Relaxed surfaces of Bi2Se2Te (R3m)

Miller indices refer to the conventional cell with roughly a = 4.2 Å, c = 30.6 Å. A slab's termination, or an adsorbate's site, needn't be the most stable one. Unless it was free, the lattice is the bulk crystal's, which may come from another functional.

A (0001) slab (4 Bi, 4 Se and 2 Te atoms), relaxed in r2SCAN with the first 4 atoms held:
10
Lattice="4.2449 0 0 -2.1224 3.6762 0 0 0 31.8856" pbc="T T F"
Bi 0 0 12.547
Te 2.122 1.225 14.33
Se 0 2.451 17.555
Bi 0 0 19.065
Se 0 0 7.244
Bi 2.122 1.225 8.741
Se 0 2.451 10.651
Se 2.122 1.225 20.969
Bi 0 2.451 22.867
Te 0 0 24.655

A (11-20) slab (12 Bi, 12 Se and 6 Te atoms), relaxed in r2SCAN:
30
Lattice="7.3524 0 0 2.4508 10.3255 0 0 0 25.0722" pbc="T T F"
Te 2.272 3.453 6.908
Bi 4.686 1.852 7.186
Se 7.464 6.912 7.329
Se 2.469 10.261 7.252
Bi 5.207 8.355 7.359
Se 3.731 0.029 9.029
Bi 1.053 1.876 9.032
Te 5.958 3.621 9.126
Bi 8.813 8.486 9.106
Se 3.87 6.965 9.248
Te 2.357 3.751 11.441
Se 7.325 0.085 11.527
Bi 4.818 2.035 11.609
Se 7.319 6.964 11.605
Bi 4.948 8.478 11.662
Bi 8.624 8.478 13.41
Se 3.649 0.085 13.545
Bi 1.142 2.035 13.463
Se 3.643 6.964 13.468
Te 6.034 3.751 13.631
Se 7.546 6.965 15.824
Te 2.282 3.621 15.946
Se 0.055 0.029 16.043
Bi 4.729 1.876 16.04
Bi 5.137 8.486 15.966
Se 3.788 6.912 17.743
Bi 8.884 8.355 17.713
Se 6.145 10.261 17.821
Bi 1.01 1.852 17.887
Te 5.949 3.453 18.164

A (0 1 -1 11) slab (12 Bi, 12 Se and 6 Te atoms), relaxed in r2SCAN with the first 13 atoms held:
30
Lattice="4.2449 0 0 2.1224 16.9796 0 0 0 28.2934" pbc="T T F"
Se 2.122 15.35 11.701
Te 2.122 9.498 12.121
Bi 2.122 0.261 12.154
Se 4.245 2.38 12.905
Bi 2.122 4.522 13.686
Se 4.245 12.432 13.937
Te 4.245 6.579 14.357
Bi 2.122 14.322 14.39
Se 4.245 16.441 15.141
Bi 4.245 1.604 15.922
Se 2.122 9.513 16.172
Te 2.122 3.661 16.592
Bi 4.245 11.404 16.625
Se 4.245 4.127 7.305
Bi 2.122 6.082 7.951
Se 4.245 8.088 8.492
Bi 2.122 10.622 9.346
Se 2.122 1.146 9.429
Bi 4.245 3.028 9.812
Te 4.245 12.559 9.793
Se 2.122 5.254 10.567
Bi 4.245 7.49 11.345
Se 2.122 13.541 17.51
Se 4.245 6.646 18.21
Bi 4.245 15.791 18.303
Bi 2.122 8.326 18.682
Te 4.245 0.858 18.886
Se 4.245 10.674 19.523
Bi 2.122 12.624 20.105
Te 4.245 14.734 21.042

A (01-18) slab (12 Bi, 12 Se and 6 Te atoms), relaxed in r2SCAN with the first 10 atoms held:
30
Lattice="4.2449 0 0 0 14.2379 0 0 0 29.124" pbc="T T F"
Se 0 14.193 12.562
Bi 2.122 1.893 12.713
Se 0 4.104 13.122
Bi 2.122 6.342 13.557
Te 0 8.479 13.896
Se 2.122 11.662 15.228
Bi 0 13.6 15.379
Se 2.122 1.573 15.788
Bi 0 3.811 16.223
Te 2.122 5.948 16.562
Se 0 4.894 7.31
Bi 2.122 6.92 7.626
Se 0 8.999 7.83
Bi 2.122 11.644 8.136
Te 0 13.631 8.254
Se 2.122 2.329 9.882
Bi 0 4.251 9.974
Se 2.122 6.569 10.337
Bi 0 8.924 10.723
Te 2.122 11.049 11.056
Se 0 9.043 17.839
Bi 2.122 10.958 18.131
Se 0 13.209 18.608
Bi 2.122 1.374 18.972
Te 0 3.476 19.273
Se 2.122 6.499 20.303
Bi 0 8.239 20.495
Se 2.122 10.681 21.026
Bi 0 12.758 21.304
Te 2.122 0.727 21.862
